Relaxed crystal structures

TlReF6 (R-3m), relaxed in r2SCAN:
{"group": "R-3m", "cell": {"a": 7.719, "c": 7.694}, "sites": [["Tl", "3a", 0, 0, 0], ["Re", "3b", 0, 0, 0.5], ["F", "18h", 0.113, 0.887, 0.6484]]}

TlPdF3 (Pm-3m), relaxed in r2SCAN:
{"group": "Pm-3m", "cell": {"a": 4.3}, "sites": [["Tl", "1a", 0, 0, 0], ["Pd", "1b", 0.5, 0.5, 0.5], ["F", "3c", 0, 0.5, 0.5]]}

TlPdF3 (Pm-3m), relaxed in HSE06:
{"group": "Pm-3m", "cell": {"a": 4.336}, "sites": [["Tl", "1a", 0, 0, 0], ["Pd", "1b", 0.5, 0.5, 0.5], ["F", "3c", 0, 0.5, 0.5]]}

TlPtF3 (Pm-3m), relaxed in r2SCAN:
{"group": "Pm-3m", "cell": {"a": 4.365}, "sites": [["Tl", "1a", 0, 0, 0], ["Pt", "1b", 0.5, 0.5, 0.5], ["F", "3c", 0, 0.5, 0.5]]}

TlAgF3 (I4/mcm), relaxed in r2SCAN:
{"group": "I4/mcm", "cell": {"a": 6.169, "c": 8.657}, "sites": [["Tl", "4a", 0, 0, 0.25], ["Ag", "4d", 0, 0.5, 0], ["F", "4b", 0, 0.5, 0.25], ["F", "8h", 0.2424, 0.7424, 0]]}

RbAgF3 (I4/mcm), relaxed in r2SCAN:
{"group": "I4/mcm", "cell": {"a": 6.18, "c": 8.663}, "sites": [["Rb", "4a", 0, 0, 0.25], ["Ag", "4d", 0, 0.5, 0], ["F", "4b", 0, 0.5, 0.25], ["F", "8h", 0.2415, 0.7415, 0]]}

TlNbF3 (Pm-3m), relaxed in r2SCAN:
{"group": "Pm-3m", "cell": {"a": 4.373}, "sites": [["Tl", "1a", 0, 0, 0], ["Nb", "1b", 0.5, 0.5, 0.5], ["F", "3c", 0, 0.5, 0.5]]}

TlPdF3 (P63/mmc), relaxed in r2SCAN:
{"group": "P6_3/mmc", "cell": {"a": 6.02, "c": 10.604}, "sites": [["Tl", "2a", 0, 0, 0], ["Tl", "2c", "1/3", "2/3", 0.25], ["Pd", "4f", "1/3", "2/3", 0.6157], ["F", "6g", 0.5, 0, 0], ["F", "6h", 0.8268, 0.6536, 0.25]]}
